Relaxed point defects in NaYW2O8 (C2/m)

Each is one defect in a periodic cell, named by the atoms that it adds and removes. Nearby atoms may have rearranged, and its site needn't be the most stable one. Unless it was free, the lattice is the bulk crystal's, which may come from another functional.

One interstitial Y atom (Na8O64W16Y9, charge +2, atomic moments summing to 0.9 μB), loosely relaxed in r2SCAN:
97
Lattice="0 -10.6551 0 1.2254 0 11.5565 -9.2939 -5.3276 5.7601" pbc="T T T"
O -1.118 -10.654 0.785
O -1.169 -5.321 1.917
O -1.005 -8.103 1.993
O -0.969 -2.525 2.016
Na -0.109 -10.852 2.935
Na -4.1 -10.567 2.864
W -2.197 -7.1 2.872
W -2.161 -3.557 2.872
O -3.284 -8.216 3.706
O -3.256 -2.47 3.722
O -3.003 -5.331 3.778
O -5.913 -11.99 4.282
O -5.894 -9.344 4.267
O -0.968 -6.686 4.295
O -0.95 -3.995 4.304
O -3.192 -10.666 5.043
O -5.581 -4.003 5.18
O -0.753 -9.276 5.318
O -5.666 -6.724 5.292
O -0.737 -1.385 5.288
W -7.013 -10.657 5.482
W -2.039 -5.338 5.566
Y -4.335 -12.837 5.755
Y -4.323 -8.513 5.754
W -6.542 -5.298 5.948
W -1.625 -10.666 5.979
O -7.917 -12.021 6.186
O -7.89 -9.262 6.174
O -2.938 -6.713 6.261
O -2.924 -3.962 6.273
O -0.467 -5.349 6.511
O -5.47 -10.65 6.56
O -7.566 -14.606 7.119
O -7.618 -6.685 7.231
O -2.777 -11.972 7.302
O -2.804 -9.389 7.315
O -5.552 -5.339 7.73
O -0.674 -10.689 7.762
O -0.419 -7.841 7.799
O -0.378 -2.907 7.825
O -5.293 -12.959 7.894
O -5.349 -8.3 7.882
Na -8.639 -11.94 8.307
Na -8.575 -9.4 8.304
Y -4.447 -10.918 8.635
Na -3.421 -5.299 8.638
W -6.414 -14.267 8.719
W -1.536 -8.877 8.685
W -6.385 -7.055 8.657
Na 0.426 -5.223 8.701
W -1.438 -1.779 8.664
O -2.627 -7.774 9.523
O -2.622 -2.778 9.528
O -7.586 -13.269 9.604
O -2.485 -10.638 9.639
O -7.563 -8.012 9.596
O -7.307 -5.324 9.61
O -0.388 -9.344 10.11
O -5.244 -6.654 10.099
O -5.182 -4.039 10.114
O -0.367 -1.307 10.12
O -7.441 -10.634 10.646
O -4.985 -11.974 10.786
O -4.978 -9.325 10.84
O -2.47 -5.304 10.769
O -0.034 -6.706 10.998
O -0.015 -3.942 10.989
W -1.476 -10.64 11.42
W -6.394 -5.31 11.381
Y -8.632 -8.537 11.537
Y -3.666 -7.375 11.545
Y -3.645 -3.259 11.53
Y -8.656 -12.778 11.56
W -5.889 -10.647 11.637
W -0.884 -5.32 11.707
O -7.295 -14.613 12.115
O -2.364 -12.018 12.089
O -2.355 -9.266 12.114
O -7.281 -6.694 12.063
O -4.816 -5.335 12.335
O -6.967 -11.998 12.879
O -6.975 -9.329 12.889
O -2.054 -6.627 12.973
O -2.036 -3.998 12.977
O -4.939 -10.666 13.395
O -4.696 -13.494 13.54
O -4.701 -7.832 13.535
Na -7.783 -5.15 14.316
W -5.838 -12.425 14.361
W -5.837 -8.896 14.368
Na -3.94 -5.225 14.492
O -6.965 -13.502 15.211
O -6.967 -7.834 15.217
O -6.73 -10.658 15.289
O -6.884 -5.346 16.526
Y -8.007 -13.934 17.267
Y -7.993 -7.378 17.252

One interstitial W atom (Na8O64W17Y8, charge +6), loosely relaxed in r2SCAN:
97
Lattice="0 -10.6551 0 1.2254 0 11.5565 -9.2939 -5.3276 5.7601" pbc="T T T"
Y -0.013 -2.124 0.177
O -1.157 -10.709 0.761
O -1.327 -5.386 1.929
O -1.073 -8.231 2.02
O -1.136 -2.501 2.056
W -2.254 -3.615 2.846
Na -3.977 -10.63 2.872
Na -0.186 -10.429 2.918
W -2.231 -7.175 2.867
O -3.33 -8.266 3.737
O -3.381 -2.558 3.709
O -3.142 -5.438 3.839
O -5.914 -11.81 4.259
O -5.957 -9.125 4.345
O -1.056 -6.738 4.3
O -1.113 -4.113 4.265
O -3.045 -10.741 4.972
O -0.599 -9.369 5.223
O -0.59 -1.481 5.22
O -5.664 -6.679 5.315
O -5.732 -3.916 5.288
Y 0.492 -3.522 5.479
W -7.075 -10.619 5.617
W -2.211 -5.406 5.557
Y -4.379 -12.793 5.691
Y 0.56 -7.371 5.715
Y -9.265 -13.855 5.801
Y -4.273 -8.528 5.833
W -1.481 -10.748 5.87
W -6.582 -5.317 5.988
O -7.918 -11.99 6.345
O -7.922 -9.231 6.305
O -3.04 -4.017 6.287
O -2.969 -6.78 6.404
O -0.555 -5.382 6.448
O -5.453 -10.582 6.476
O -2.698 -12.091 7.152
O -2.536 -9.49 7.225
O -7.698 -14.614 7.258
O -7.676 -6.625 7.272
O -0.418 -10.985 7.696
O -0.521 -2.888 7.705
O -5.387 -13.051 7.799
O -5.661 -5.279 7.83
O -5.322 -8.118 7.88
O -0.324 -7.902 7.854
Na -8.514 -11.063 8.5
Na -3.456 -5.384 8.537
W -6.484 -14.157 8.599
Na -4.767 -10.377 8.682
W -1.548 -8.88 8.674
W -6.518 -7.094 8.697
Na 0.348 -5.59 8.726
W -1.851 -1.751 8.69
O -2.797 -2.984 9.445
O -7.607 -13.131 9.513
O -2.4 -10.781 9.547
O -7.626 -8.237 9.458
O -2.683 -7.817 9.461
O -7.457 -5.378 9.755
O -0.126 -1.546 9.783
O -0.423 -9.433 10.114
O -5.365 -3.964 10.154
O -5.473 -6.687 10.267
O -7.461 -10.677 10.71
O -2.567 -5.369 10.773
O -4.953 -12.032 10.861
O -5.085 -9.286 11.035
O -0.1 -6.746 10.964
O -0.11 -3.973 11.055
W -6.386 -5.118 11.31
W -1.487 -10.608 11.413
Y -3.724 -7.356 11.521
W -5.878 -10.761 11.613
Y -3.662 -3.311 11.582
W -0.967 -5.383 11.723
O -2.249 -12.144 11.866
O -7.27 -14.425 12.053
O -2.453 -9.389 12.203
O -4.871 -5.287 12.325
O -7.337 -6.328 12.716
O -7.036 -11.797 12.971
O -2.121 -6.737 12.96
O -2.163 -4.086 12.989
O -7.451 -8.844 13.244
O -5.075 -10.436 13.442
O -4.792 -13.335 13.527
O -4.802 -7.773 13.538
W -8.295 -7.227 13.96
Na -7.83 -14.916 14.151
W -5.879 -12.294 14.441
W -5.75 -8.913 14.451
Na -4.008 -5.378 14.542
O -6.988 -13.339 15.329
O -6.995 -7.609 15.288
O -6.768 -10.525 15.38
O -6.921 -5.274 16.594

One interstitial W atom (Na8O64W17Y8, charge +5, atomic moments summing to 0.9 μB), loosely relaxed in r2SCAN:
97
Lattice="0 -10.6551 0 1.2254 0 11.5565 -9.2939 -5.3276 5.7601" pbc="T T T"
Y -0.014 -2.113 0.145
O -1.152 -10.713 0.749
O -1.325 -5.391 1.934
O -1.071 -8.237 2.022
O -1.127 -2.505 2.052
W -2.242 -3.616 2.848
Na -4.004 -10.6 2.862
Na -0.187 -10.431 2.918
W -2.226 -7.178 2.867
O -3.331 -8.265 3.734
O -3.372 -2.565 3.714
O -3.141 -5.44 3.836
O -5.906 -11.828 4.268
O -1.058 -6.738 4.302
O -1.104 -4.111 4.272
O -5.97 -9.153 4.353
O -3.056 -10.736 4.968
O -0.606 -9.356 5.213
O -0.602 -1.471 5.222
O -5.664 -6.685 5.313
O -5.716 -3.921 5.284
Y 0.478 -3.507 5.543
W -7.081 -10.616 5.616
W -2.215 -5.409 5.558
Y -4.364 -12.776 5.7
Y 0.566 -7.369 5.719
Y -9.262 -13.87 5.794
Y -4.291 -8.543 5.831
W -1.486 -10.736 5.874
W -6.571 -5.316 5.988
O -7.92 -11.999 6.334
O -7.934 -9.241 6.324
O -3.038 -4.016 6.286
O -2.991 -6.777 6.394
O -5.458 -10.585 6.486
O -0.567 -5.396 6.459
O -2.689 -12.073 7.148
O -2.566 -9.467 7.21
O -7.693 -14.621 7.256
O -7.678 -6.632 7.272
O -0.45 -10.903 7.686
O -0.551 -2.906 7.731
O -5.385 -13.059 7.795
O -0.323 -7.904 7.842
O -5.654 -5.282 7.817
O -5.341 -8.128 7.886
Na -8.509 -11.033 8.504
Na -3.46 -5.375 8.543
W -6.482 -14.158 8.607
Na -4.728 -10.383 8.697
W -1.534 -8.908 8.655
W -6.528 -7.091 8.702
Na 0.364 -5.581 8.728
W -1.829 -1.77 8.69
O -7.61 -13.12 9.505
O -2.407 -10.766 9.543
O -7.631 -8.21 9.503
O -2.664 -7.849 9.468
O -2.825 -2.965 9.454
O -7.446 -5.356 9.735
O -0.192 -1.558 9.805
O -0.401 -9.435 10.105
O -5.362 -3.959 10.142
O -5.455 -6.668 10.253
O -7.477 -10.662 10.733
O -2.561 -5.375 10.766
O -4.973 -12.015 10.88
O -5.091 -9.269 11.047
O -0.094 -6.751 10.973
O -0.102 -3.984 11.059
W -6.395 -5.131 11.318
W -1.481 -10.624 11.388
Y -3.717 -7.367 11.514
W -5.889 -10.741 11.636
Y -3.67 -3.304 11.58
W -0.967 -5.387 11.722
O -2.261 -12.14 11.879
O -7.25 -14.41 12.044
O -2.438 -9.385 12.167
O -4.864 -5.267 12.316
O -7.363 -6.329 12.61
O -7.039 -11.803 12.981
O -2.118 -6.74 12.96
O -2.156 -4.086 12.987
O -7.386 -8.898 13.239
O -4.783 -13.33 13.528
O -5.064 -10.448 13.454
O -4.786 -7.747 13.555
W -8.274 -7.214 13.923
Na -7.827 -14.94 14.15
W -5.762 -8.889 14.444
W -5.872 -12.295 14.45
Na -4 -5.375 14.529
O -6.978 -13.355 15.328
O -7.022 -7.688 15.333
O -6.766 -10.554 15.39
O -6.91 -5.278 16.591

O in place of one Na atom (Na7O65W16Y8, charge +1), loosely relaxed in r2SCAN:
96
Lattice="0 -10.6551 0 1.2254 0 11.5565 -9.2939 -5.3276 5.7601" pbc="T T T"
O -1.073 -8.111 1.946
O -1.308 -5.334 1.918
O -1.064 -2.538 1.989
Na -4.024 -10.649 2.789
W -2.17 -7.097 2.867
W -2.184 -3.563 2.879
O -3.292 -8.19 3.705
O -3.305 -2.477 3.722
O -3.073 -5.332 3.815
O -5.964 -11.976 4.3
O -6.001 -9.307 4.348
O -1.009 -6.661 4.307
O -1.016 -4.007 4.314
O -3.169 -10.649 4.994
O -8.121 -5.293 5.047
O -5.576 -6.599 5.088
O -0.7 -9.25 5.297
O -0.691 -1.402 5.284
O -5.822 -3.83 5.468
W -7.107 -10.691 5.584
W -2.157 -5.331 5.573
Y -4.311 -12.683 5.724
Y -4.298 -8.625 5.708
Y 0.597 -7.391 5.768
Y 0.572 -3.28 5.792
W -1.562 -10.658 5.926
W -6.53 -5.388 5.936
O -7.918 -12.124 6.286
O -8.026 -9.348 6.305
O -3.029 -6.71 6.292
O -3.041 -3.953 6.261
O -5.518 -10.652 6.52
O -0.575 -5.324 6.529
O -7.548 -6.767 7.089
O -2.718 -11.981 7.195
O -2.735 -9.333 7.198
O -7.895 -14.756 7.514
O -0.674 -10.644 7.716
O -5.645 -5.263 7.738
O -5.303 -8.193 7.823
O -0.467 -7.79 7.793
O -0.459 -2.86 7.81
O -5.287 -13.047 7.853
O -8.61 -15.491 8.602
Na -8.505 -10.591 8.611
W -1.585 -8.88 8.628
W -6.523 -7.194 8.604
Na -3.434 -5.566 8.579
W -1.58 -1.767 8.64
W -6.316 -14.151 8.715
Na -4.551 -10.597 8.666
Na 0.386 -5.338 8.688
O -7.636 -8.264 9.438
O -7.522 -5.37 9.418
O -7.487 -13.126 9.538
O -2.729 -7.81 9.487
O -2.707 -2.818 9.518
O -2.465 -10.648 9.584
O -0.411 -9.307 10.069
O -5.521 -6.591 10.118
O -0.399 -1.319 10.077
O -5.349 -4.03 10.166
O -7.53 -10.659 10.783
O -2.653 -5.338 10.815
O -5.061 -12.022 11.021
O -5.096 -9.257 11.01
O -0.155 -6.694 10.999
O -0.186 -3.942 11.018
W -1.515 -10.647 11.336
Y 1.155 -8.564 11.517
W -6.447 -5.361 11.475
Y -3.708 -7.47 11.553
Y -3.665 -3.174 11.579
Y 1.16 -2.095 11.564
W -5.948 -10.652 11.732
W -1.038 -5.332 11.731
O -7.366 -14.608 12.02
O -2.394 -9.265 12.049
O -2.372 -12.024 12.083
O -7.405 -6.699 12.112
O 0.065 -10.64 12.243
O -4.958 -5.366 12.45
O -7.07 -11.987 12.983
O -7.083 -9.327 12.999
O -2.154 -6.656 12.999
O -2.143 -4.007 13.006
O -5.012 -10.65 13.491
O -4.786 -13.495 13.558
O -4.794 -7.834 13.575
W -5.903 -12.427 14.423
W -5.924 -8.89 14.446
Na -3.892 -5.526 14.461
Na -7.924 -5.37 14.48
O -7.026 -13.504 15.275
O -7.034 -7.798 15.3
O -6.81 -10.662 15.378

O in place of one Na atom (Na7O65W16Y8, charge +3), loosely relaxed in r2SCAN:
96
Lattice="0 -10.6551 0 1.2254 0 11.5565 -9.2939 -5.3276 5.7601" pbc="T T T"
O -0.648 -10.947 1.05
O -1.294 -5.382 1.899
O -1.069 -2.652 1.873
O -1.075 -8.229 1.959
Na -4.024 -10.555 2.838
W -2.132 -7.141 2.863
W -2.198 -3.596 2.856
O -3.281 -8.172 3.739
O -3.254 -2.44 3.688
O -3.056 -5.321 3.795
O -5.958 -11.966 4.34
O -5.946 -9.299 4.331
O -0.998 -6.671 4.302
O -1.001 -4 4.291
O -3.131 -10.637 5.043
O -5.604 -3.935 5.056
O -5.779 -6.683 5.23
O -0.658 -9.252 5.401
O -0.686 -1.392 5.403
W -7.043 -10.628 5.573
W -2.132 -5.319 5.559
Y -4.278 -12.698 5.711
Y -4.329 -8.545 5.769
W -6.503 -5.2 5.86
W -1.567 -10.637 5.996
O -7.96 -11.977 6.298
O -7.901 -9.229 6.303
O -3.028 -6.685 6.267
O -3.009 -3.94 6.273
O -5.468 -10.648 6.529
O -0.551 -5.332 6.509
O -7.608 -14.552 7.116
O -2.713 -11.991 7.26
O -2.676 -9.27 7.257
O -8.081 -6.596 7.342
O -5.728 -5.377 7.641
O -5.572 -8.031 7.67
O -9.032 -5.639 7.716
O -5.35 -13.193 7.778
O -0.723 -10.667 7.896
O -0.375 -7.746 7.906
O -0.408 -2.934 7.865
Na -8.498 -10.447 8.596
Na -3.503 -5.127 8.575
W -1.54 -1.848 8.632
W -6.511 -14.195 8.677
Na -4.764 -11.012 8.686
W -1.511 -8.844 8.658
Na 0.402 -5.413 8.71
W -6.483 -7.034 8.802
O -7.591 -13.098 9.51
O -7.635 -8.164 9.519
O -2.69 -2.864 9.516
O -2.642 -7.85 9.571
O -7.358 -5.311 9.573
O -2.786 -10.659 9.69
O -5.304 -6.724 10.128
O -5.328 -4.025 10.079
O -0.508 -1.308 10.191
O -0.472 -9.429 10.261
O -7.492 -10.639 10.764
O -2.632 -5.374 10.782
O -0.188 -4.04 10.915
O -5.043 -12.039 11.036
O -0.176 -6.744 10.966
O -5.028 -9.281 11.054
W -1.81 -10.666 11.18
W -6.489 -5.274 11.401
Y 1.154 -2.37 11.361
Y -8.676 -12.686 11.54
Y -8.678 -8.594 11.543
Y -3.703 -7.446 11.59
Y -3.733 -3.253 11.58
W -5.929 -10.653 11.737
W -1.055 -5.388 11.716
O -7.343 -14.566 12.116
O -7.356 -6.669 12.065
O -2.329 -12.053 12.153
O -2.379 -9.336 12.197
O -4.911 -5.317 12.321
O -7.049 -11.958 12.992
O -7.034 -9.309 12.975
O -2.112 -6.694 12.993
O -2.149 -4.055 12.984
O -4.984 -10.645 13.516
O -4.766 -13.48 13.585
O -4.734 -7.813 13.59
W -5.873 -12.395 14.425
W -5.868 -8.89 14.413
Na -3.894 -5.455 14.409
Na -7.81 -5.361 14.391
O -7.01 -7.766 15.207
O -7.019 -13.464 15.272
O -6.781 -10.614 15.391
O -6.963 -5.273 16.627
Y -8.049 -13.733 17.27

O in place of one Na atom (Na7O65W16Y8, charge -1), loosely relaxed in r2SCAN:
96
Lattice="0 -10.6551 0 1.2254 0 11.5565 -9.2939 -5.3276 5.7601" pbc="T T T"
Y -0.02 -8.623 0.034
O -1.209 -2.57 1.945
O -1.065 -8.138 2.012
O -1.324 -5.341 1.954
Na -4.054 -10.765 2.831
W -2.174 -7.101 2.896
W -2.27 -3.574 2.908
O -3.349 -2.441 3.744
O -3.293 -8.169 3.766
O -3.086 -5.32 3.848
O -5.971 -11.927 4.325
O -1.014 -6.638 4.337
O -1.035 -3.968 4.324
O -6.048 -9.254 4.415
O -3.203 -10.625 5.031
O -5.498 -6.544 5.064
O -5.591 -3.825 5.168
O -0.709 -9.238 5.316
O -0.729 -1.386 5.32
W -7.146 -10.662 5.623
W -2.14 -5.307 5.604
Y -4.342 -12.663 5.785
Y -4.359 -8.55 5.804
Y 0.604 -7.389 5.785
W -6.436 -5.23 5.831
Y 0.6 -3.221 5.781
W -1.594 -10.63 5.948
O -7.957 -12.102 6.269
O -2.999 -6.688 6.321
O -3.019 -3.934 6.316
O -8.128 -9.398 6.385
O -0.551 -5.302 6.54
O -5.559 -10.637 6.573
O -7.254 -7.03 6.663
O -7.601 -14.646 7.14
O -2.747 -11.957 7.236
O -2.722 -9.307 7.216
O -0.678 -10.647 7.733
O -8.21 -6.577 7.701
O -5.659 -5.352 7.656
O -5.388 -13.146 7.823
O -0.449 -7.783 7.819
O -0.458 -2.845 7.811
O -5.307 -8.165 7.886
W -6.554 -14.215 8.648
Na -3.578 -5.21 8.639
Na -4.597 -10.805 8.725
Na -8.532 -10.517 8.666
W -1.572 -8.871 8.658
W -6.517 -7.102 8.664
Na 0.377 -5.292 8.697
W -1.577 -1.761 8.657
O -7.649 -13.12 9.498
O -2.69 -7.815 9.537
O -2.702 -2.832 9.518
O -2.48 -10.648 9.599
O -7.521 -8.259 9.564
O -7.376 -5.28 9.62
O -0.407 -9.325 10.091
O -5.372 -6.659 10.08
O -5.333 -3.989 10.078
O -0.418 -1.33 10.094
O -7.53 -10.653 10.807
O -2.593 -5.35 10.783
O -5.07 -12.002 11.044
O -0.172 -3.954 11.032
O -5.087 -9.249 11.081
O -0.128 -6.713 11.052
W -1.552 -10.646 11.357
W -6.493 -5.295 11.357
Y -3.75 -7.406 11.548
Y -3.752 -3.244 11.556
Y 1.132 -2.083 11.597
W -5.958 -10.637 11.769
W -1.02 -5.345 11.751
O -7.337 -14.567 12.089
O -2.416 -12.033 12.075
O -2.419 -9.267 12.073
O -7.357 -6.68 12.071
O 0.039 -10.651 12.252
O -4.893 -5.323 12.288
O -7.077 -11.951 13.014
O -7.093 -9.301 13.026
O -2.147 -6.677 13.017
O -2.202 -4.047 13.024
O -5.02 -10.619 13.536
O -4.803 -13.462 13.578
O -4.813 -7.786 13.617
Na -3.911 -5.513 14.396
Na -7.877 -5.287 14.421
W -5.908 -12.396 14.459
W -5.938 -8.856 14.478
O -7.041 -13.459 15.306
O -7.075 -7.786 15.315
O -6.83 -10.629 15.403
O -6.826 -5.247 16.51

O in place of one Na atom (Na7O65W16Y8, charge -3), loosely relaxed in r2SCAN:
96
Lattice="0 -10.6551 0 1.2254 0 11.5565 -9.2939 -5.3276 5.7601" pbc="T T T"
O -1.26 -5.326 1.949
O -1.025 -8.087 1.99
O -1.029 -2.566 1.988
Na -3.933 -10.663 2.668
W -2.15 -7.087 2.888
W -2.153 -3.566 2.888
O -1.59 -10.653 3.053
O -3.234 -8.193 3.77
O -3.057 -5.327 3.832
O -3.238 -2.459 3.765
O -0.978 -6.634 4.325
O -0.978 -4.017 4.322
O -5.984 -11.99 4.363
O -5.984 -9.322 4.364
W -1.545 -10.654 4.777
O -3.359 -10.654 5.109
O -5.6 -6.704 5.218
O -5.598 -3.953 5.216
O -0.669 -9.166 5.254
O -0.671 -1.49 5.25
W -7.134 -10.655 5.608
W -2.109 -5.326 5.591
Y -4.313 -12.698 5.812
Y -4.313 -8.614 5.813
W -6.483 -5.328 5.924
O -8.011 -12.035 6.301
O -8.012 -9.277 6.303
O -2.99 -6.699 6.294
O -2.987 -3.949 6.285
O -0.528 -5.325 6.544
O -5.587 -10.656 6.597
O -7.613 -14.645 7.155
O -7.617 -6.663 7.156
O -2.906 -12.073 7.377
O -2.911 -9.237 7.382
O -5.578 -5.328 7.695
O -5.418 -13.154 7.799
O -5.42 -8.151 7.797
O -0.442 -7.818 7.766
O -0.435 -2.834 7.769
O -0.738 -10.652 7.897
W -6.54 -14.234 8.648
Na -4.483 -10.674 8.642
W -1.564 -8.967 8.562
W -6.544 -7.077 8.648
W -1.561 -1.685 8.562
Na -8.478 -10.64 8.668
Na -3.526 -5.388 8.687
Na 0.392 -5.306 8.686
O -7.631 -13.129 9.506
O -7.633 -8.185 9.505
O -2.589 -7.854 9.605
O -7.372 -5.328 9.585
O -2.583 -2.794 9.607
O -2.505 -10.655 9.699
O -0.401 -9.297 10.137
O -5.321 -6.667 10.083
O -5.32 -3.99 10.083
O -0.395 -1.351 10.134
O -7.498 -10.655 10.795
O -2.541 -5.327 10.79
O -5.048 -12.03 11.047
O -0.086 -6.696 11.037
O -0.086 -3.958 11.035
O -5.051 -9.278 11.052
W -1.469 -10.654 11.342
W -6.417 -5.327 11.348
Y -3.647 -7.463 11.506
Y -3.647 -3.194 11.501
Y -8.672 -12.756 11.565
Y -8.672 -8.553 11.565
Y 1.193 -8.645 11.553
Y 1.194 -2.009 11.553
W -0.962 -5.327 11.743
W -5.926 -10.656 11.756
O -7.296 -14.602 12.058
O -2.34 -12.02 12.142
O -2.342 -9.292 12.144
O -7.298 -6.705 12.06
O 0.176 -10.655 12.176
O -4.843 -5.329 12.296
O -7.043 -11.982 13.01
O -7.044 -9.327 13.012
O -2.111 -6.65 13.019
O -2.112 -4.007 13.019
O -4.977 -10.654 13.52
O -4.749 -13.488 13.59
O -4.75 -7.819 13.594
Na -7.926 -5.336 14.438
Na -3.897 -5.325 14.409
W -5.873 -12.426 14.456
W -5.872 -8.885 14.457
O -7.001 -13.511 15.288
O -7.003 -7.804 15.29
O -6.805 -10.656 15.378
O -6.813 -5.328 16.492

O in place of one Na atom (Na7O65W16Y8, charge +2, atomic moments summing to 0.9 μB), loosely relaxed in r2SCAN:
96
Lattice="0 -10.6551 0 1.2254 0 11.5565 -9.2939 -5.3276 5.7601" pbc="T T T"
O -0.711 -10.9 0.954
O -1.288 -5.408 1.898
O -1.071 -2.688 1.879
O -1.073 -8.231 1.959
O 0.128 -0.362 1.972
Na -4.023 -10.542 2.848
W -2.131 -7.144 2.864
W -2.203 -3.606 2.865
O -3.281 -8.177 3.743
O -3.25 -2.44 3.695
O -3.056 -5.335 3.809
O -5.951 -11.964 4.334
O -5.943 -9.295 4.322
O -0.996 -6.681 4.302
O -1.001 -4.008 4.299
O -3.144 -10.63 5.057
O -5.577 -3.942 5.078
O -5.785 -6.693 5.262
O -0.665 -9.248 5.41
O -0.702 -1.392 5.414
W -7.038 -10.626 5.573
W -2.126 -5.324 5.564
Y -4.278 -12.709 5.715
Y -4.339 -8.535 5.777
W -6.526 -5.195 5.858
W -1.579 -10.634 6.006
O -7.96 -11.972 6.282
O -7.9 -9.228 6.297
O -3.015 -6.692 6.274
O -2.988 -3.941 6.288
O -5.47 -10.641 6.531
O -0.537 -5.34 6.51
O -7.577 -14.542 7.105
O -2.716 -11.989 7.277
O -2.684 -9.272 7.278
O -8.086 -6.554 7.308
O -5.596 -8.03 7.67
O -5.723 -5.377 7.661
O -5.327 -13.177 7.797
O -0.718 -10.663 7.893
O -0.38 -7.75 7.907
O -0.41 -2.93 7.861
W -6.509 -14.195 8.645
Na -8.5 -10.426 8.592
Na -3.517 -5.133 8.581
W -1.534 -1.84 8.646
Na -4.732 -11.019 8.692
W -1.507 -8.854 8.675
Na 0.401 -5.42 8.713
W -6.516 -7.014 8.78
O -7.59 -13.108 9.503
O -7.669 -8.14 9.507
O -2.68 -2.867 9.522
O -2.64 -7.855 9.579
O -7.385 -5.304 9.582
O -2.758 -10.665 9.723
O -5.331 -6.731 10.115
O -5.333 -4.038 10.075
O -0.484 -1.318 10.186
O -0.457 -9.422 10.262
O -7.487 -10.635 10.749
O -2.62 -5.382 10.788
O -0.177 -4.04 10.931
O -5.037 -12.041 11.035
O -0.163 -6.756 10.98
O -5.021 -9.277 11.05
W -1.763 -10.672 11.209
W -6.495 -5.268 11.387
Y 1.167 -2.351 11.388
Y -8.67 -12.687 11.526
Y -8.678 -8.591 11.531
Y -3.714 -7.429 11.584
Y -3.731 -3.277 11.574
W -5.925 -10.651 11.723
W -1.038 -5.397 11.725
O -7.345 -14.563 12.121
O -2.317 -12.062 12.146
O -7.359 -6.666 12.056
O -2.377 -9.348 12.197
O -4.915 -5.318 12.314
O -7.044 -11.95 12.981
O -7.028 -9.304 12.966
O -2.119 -6.704 12.994
O -2.152 -4.069 12.991
O -4.982 -10.641 13.506
O -4.77 -13.481 13.578
O -4.74 -7.803 13.59
W -5.869 -12.388 14.421
W -5.872 -8.884 14.413
Na -7.8 -5.364 14.385
Na -3.909 -5.447 14.426
O -7.02 -7.777 15.215
O -7.03 -13.433 15.268
O -6.774 -10.609 15.38
O -6.911 -5.229 16.541
Y -8.02 -13.771 17.285

O in place of one Na atom (Na7O65W16Y8, charge -2, atomic moments summing to 0.8 μB), loosely relaxed in r2SCAN:
96
Lattice="0 -10.6551 0 1.2254 0 11.5565 -9.2939 -5.3276 5.7601" pbc="T T T"
O -1.266 -5.326 1.946
O -1.028 -8.083 1.98
O -1.03 -2.569 1.977
Na -3.953 -10.661 2.678
W -2.149 -7.087 2.89
W -2.149 -3.565 2.888
O -1.563 -10.655 3.009
O -3.229 -8.2 3.77
O -3.052 -5.326 3.837
O -3.231 -2.452 3.766
O -0.979 -6.636 4.324
O -0.978 -4.014 4.321
O -5.98 -11.99 4.365
O -5.98 -9.32 4.365
W -1.527 -10.654 4.73
O -3.338 -10.655 5.079
O -5.59 -6.704 5.225
O -5.59 -3.952 5.222
O -0.68 -9.181 5.283
O -0.676 -1.471 5.283
W -7.124 -10.656 5.611
W -2.109 -5.326 5.595
Y -4.309 -12.701 5.808
Y -4.309 -8.609 5.81
W -6.475 -5.327 5.929
O -8.007 -12.034 6.3
O -8.007 -9.277 6.3
O -2.983 -6.701 6.305
O -2.98 -3.945 6.295
O -0.522 -5.325 6.539
O -5.569 -10.655 6.588
O -7.607 -14.64 7.153
O -7.61 -6.671 7.153
O -2.856 -12.03 7.371
O -2.858 -9.28 7.373
O -5.581 -5.327 7.707
O -5.397 -13.15 7.811
O -5.397 -8.152 7.809
O -0.477 -7.784 7.773
O -0.473 -2.871 7.776
O -0.663 -10.653 7.935
W -6.534 -14.228 8.647
Na -4.508 -10.665 8.649
W -1.617 -8.862 8.613
W -6.539 -7.083 8.648
W -1.617 -1.79 8.613
Na -8.477 -10.642 8.657
Na -3.538 -5.387 8.695
Na 0.394 -5.302 8.694
O -7.629 -13.131 9.506
O -7.63 -8.186 9.504
O -2.633 -7.766 9.604
O -7.381 -5.33 9.587
O -2.629 -2.881 9.608
O -2.492 -10.654 9.662
O -0.385 -9.32 10.054
O -5.333 -6.666 10.095
O -5.334 -3.993 10.096
O -0.382 -1.33 10.053
O -7.489 -10.656 10.791
O -2.56 -5.327 10.811
O -0.104 -6.703 11.035
O -0.103 -3.953 11.031
O -5.036 -12.032 11.056
O -5.036 -9.278 11.057
W -1.484 -10.655 11.327
W -6.449 -5.329 11.344
Y -8.673 -12.749 11.553
Y -8.674 -8.56 11.554
Y 1.212 -8.638 11.557
Y -3.698 -7.419 11.555
Y -3.698 -3.239 11.551
Y 1.213 -2.017 11.555
W -0.971 -5.327 11.747
W -5.919 -10.656 11.755
O -7.315 -14.606 12.071
O -2.328 -12.036 12.099
O 0.167 -10.655 12.129
O -2.327 -9.273 12.098
O -7.313 -6.708 12.073
O -4.87 -5.329 12.307
O -7.042 -11.984 13.009
O -7.043 -9.329 13.01
O -2.119 -6.647 13.028
O -2.119 -4.007 13.026
O -4.975 -10.655 13.523
O -4.753 -13.493 13.605
O -4.754 -7.817 13.606
Na -7.79 -5.338 14.395
Na -3.905 -5.324 14.436
W -5.88 -12.423 14.461
W -5.878 -8.889 14.461
O -7.01 -13.504 15.292
O -7.011 -7.809 15.291
O -6.8 -10.656 15.38
O -6.804 -5.329 16.496
